Relaxed structures: Pnma Nb2C(100) on Im-3m Mo(100)

2 cells of Nb2C(100) on 3 of Mo(100), with [010] along [001]; the film is strained by +2.0% and −4.9% in the plane and +1.3% along its normal. The learned potential PET-MAD placed the film on the substrate, for up to three pairs of terminations. DFT then relaxed up to 6 Å on each side of the interface, with the rest of the substrate held and the rest of the film rigid, and the same atoms of each slab alone.

The interface (12 C, 24 Mo and 24 Nb atoms), relaxed in r2SCAN+rVV10:
60
Lattice="3.1488 0 0 0 9.4465 0 0 0 40.96" pbc="T T F"
Mo 1.584 1.579 6.671
Mo 1.584 4.728 6.671
Mo 1.584 7.877 6.671
Mo 0.003 0 8.024
Mo 0.003 3.149 8.024
Mo 0.003 6.298 8.024
Mo 1.577 1.576 9.684
Mo 1.577 4.724 9.684
Mo 1.577 7.873 9.684
Mo 0 0 11.217
Mo 0 3.149 11.217
Mo 0 6.298 11.217
Mo 1.574 1.553 12.819
Mo 1.574 4.728 12.774
Mo 1.574 7.888 12.834
Mo 0 3.109 14.296
Mo 3.148 6.329 14.311
Mo 3.148 -0.001 14.432
Mo 1.573 4.711 15.816
Mo 1.573 1.554 15.984
Mo 1.574 7.886 16.015
Mo 3.147 3.269 17.336
Mo 3.147 6.033 17.334
Mo 3.147 9.432 17.713
Nb 1.572 7.327 18.991
Nb 1.572 2.184 19.105
C 3.146 3.592 19.67
C 3.147 8.501 19.798
Nb 1.572 4.863 20.439
Nb 1.572 0.152 20.75
Nb 3.147 2.538 21.707
Nb 3.146 7.231 21.672
C 1.572 6.003 22.494
C 1.572 1.306 22.614
Nb 3.147 4.802 23.385
Nb 3.147 0.072 23.46
Nb 1.571 2.431 24.43
Nb 1.571 7.154 24.43
C 3.148 1.218 25.305
C 3.148 5.941 25.305
Nb 1.574 0.006 26.196
Nb 1.574 4.729 26.196
Nb 0 2.368 27.218
Nb 0 7.091 27.218
C 1.574 3.575 28.11
C 1.574 8.298 28.11
Nb 3.146 0.061 28.986
Nb 3.146 4.785 28.986
Nb 1.575 2.406 29.999
Nb 1.575 7.129 29.999
C 3.146 3.619 30.841
C 3.146 8.342 30.841
Nb 1.57 0.119 31.694
Nb 1.57 4.842 31.694
Nb 0.003 2.517 32.778
Nb 0.003 7.241 32.778
C 1.575 1.286 33.692
C 1.575 6.009 33.692
Nb 0 0.07 34.287
Nb 0 4.793 34.287

The strained slab of Pnma Nb2C(100) alone (12 C and 24 Nb atoms), relaxed in r2SCAN+rVV10:
36
Lattice="3.1488 0 0 0 9.4465 0 0 0 28.8" pbc="T T F"
Nb 1.566 2.41 6.748
Nb 1.574 7.133 6.748
C 3.142 3.639 7.384
C 0 8.363 7.384
Nb 1.574 0.135 8.284
Nb 1.569 4.858 8.284
Nb 3.144 2.488 9.384
Nb 3.144 7.211 9.384
C 1.571 1.268 10.243
C 1.57 5.991 10.243
Nb 3.145 0.055 11.109
Nb 3.145 4.779 11.11
Nb 1.569 2.406 12.122
Nb 1.569 7.129 12.122
C 3.146 1.193 12.997
C 3.146 5.916 12.997
Nb 1.572 4.705 13.888
Nb 1.572 9.428 13.888
Nb 3.147 2.343 14.91
Nb 3.147 7.066 14.91
C 1.572 3.55 15.801
C 1.572 8.273 15.801
Nb 3.144 0.037 16.677
Nb 3.144 4.76 16.677
Nb 1.573 2.381 17.691
Nb 1.573 7.104 17.691
C 3.144 3.594 18.533
C 3.144 8.317 18.533
Nb 1.568 0.094 19.385
Nb 1.568 4.817 19.385
Nb 0.001 2.493 20.469
Nb 0.001 7.216 20.469
C 1.573 1.261 21.384
C 1.573 5.984 21.384
Nb 3.147 0.045 21.979
Nb 3.147 4.768 21.979

The interface (12 C, 24 Mo and 24 Nb atoms), relaxed in r2SCAN+rVV10:
60
Lattice="3.1488 0 0 0 9.4465 0 0 0 40.96" pbc="T T F"
Mo 1.584 1.579 6.677
Mo 1.584 4.728 6.677
Mo 1.584 7.877 6.677
Mo 0.003 0 8.03
Mo 0.003 3.149 8.03
Mo 0.003 6.298 8.03
Mo 1.577 1.576 9.69
Mo 1.577 4.724 9.69
Mo 1.577 7.873 9.69
Mo 0 0 11.223
Mo 0 3.149 11.223
Mo 0 6.298 11.223
Mo 1.575 1.56 12.823
Mo 1.574 4.728 12.786
Mo 1.574 7.889 12.839
Mo 3.148 3.111 14.306
Mo 3.148 6.329 14.321
Mo 3.148 0 14.431
Mo 1.573 4.721 15.832
Mo 1.573 1.555 15.986
Mo 1.574 7.89 16.018
Mo 3.147 3.284 17.348
Mo 3.147 6.048 17.364
Mo 3.147 9.419 17.679
Nb 1.573 7.362 19.015
Nb 1.573 2.169 19.095
C 3.147 3.556 19.681
C 3.147 8.516 19.849
Nb 1.572 4.836 20.431
Nb 1.572 0.184 20.792
Nb 3.147 2.563 21.705
Nb 3.147 7.259 21.699
C 1.572 3.828 22.483
C 1.572 8.497 22.579
Nb 3.147 5.019 23.366
Nb 3.147 0.275 23.459
Nb 1.572 2.648 24.448
Nb 1.572 7.371 24.448
C 3.146 1.44 25.341
C 3.146 6.164 25.341
Nb 1.573 0.23 26.217
Nb 1.573 4.954 26.217
Nb 3.145 2.618 27.209
Nb 3.145 7.341 27.209
C 1.574 1.405 28.084
C 1.574 6.128 28.084
Nb 0 0.193 28.975
Nb 0 4.916 28.975
Nb 1.573 2.548 30.001
Nb 1.573 7.271 30.001
C 3.147 3.76 30.875
C 3.147 8.483 30.875
Nb 1.572 0.292 31.695
Nb 1.572 5.015 31.695
Nb 3.148 2.651 32.767
Nb 3.148 7.374 32.767
C 1.574 3.854 33.682
C 1.574 8.578 33.682
Nb 0 0.343 34.299
Nb 0 5.067 34.299

The strained slab of Pnma Nb2C(100) alone (12 C and 24 Nb atoms), relaxed in r2SCAN+rVV10:
36
Lattice="3.1488 0 0 0 9.4465 0 0 0 28.8" pbc="T T F"
Nb 1.902 2.321 6.802
Nb 1.227 7.044 6.802
C 0.292 3.598 7.356
C 2.837 8.321 7.356
Nb 1.3 0.053 8.296
Nb 1.829 4.776 8.296
Nb 0.124 2.476 9.396
Nb 3.005 7.2 9.396
C 1.693 3.734 10.234
C 1.436 8.457 10.234
Nb 3.028 0.229 11.089
Nb 0.101 4.952 11.089
Nb 1.565 2.582 12.136
Nb 1.565 7.305 12.136
C 3.138 1.374 13.029
C 3.138 6.097 13.029
Nb 1.565 0.164 13.904
Nb 1.565 4.887 13.904
Nb 3.138 2.551 14.897
Nb 3.138 7.274 14.897
C 1.567 1.338 15.772
C 1.567 6.061 15.772
Nb 3.141 0.127 16.663
Nb 3.141 4.85 16.663
Nb 1.566 2.482 17.689
Nb 1.566 7.205 17.689
C 3.139 3.693 18.563
C 3.139 8.417 18.563
Nb 1.565 0.225 19.383
Nb 1.565 4.949 19.383
Nb 3.141 2.584 20.454
Nb 3.141 7.308 20.454
C 1.567 3.788 21.37
C 1.567 8.511 21.37
Nb 3.141 0.277 21.987
Nb 3.141 5 21.987
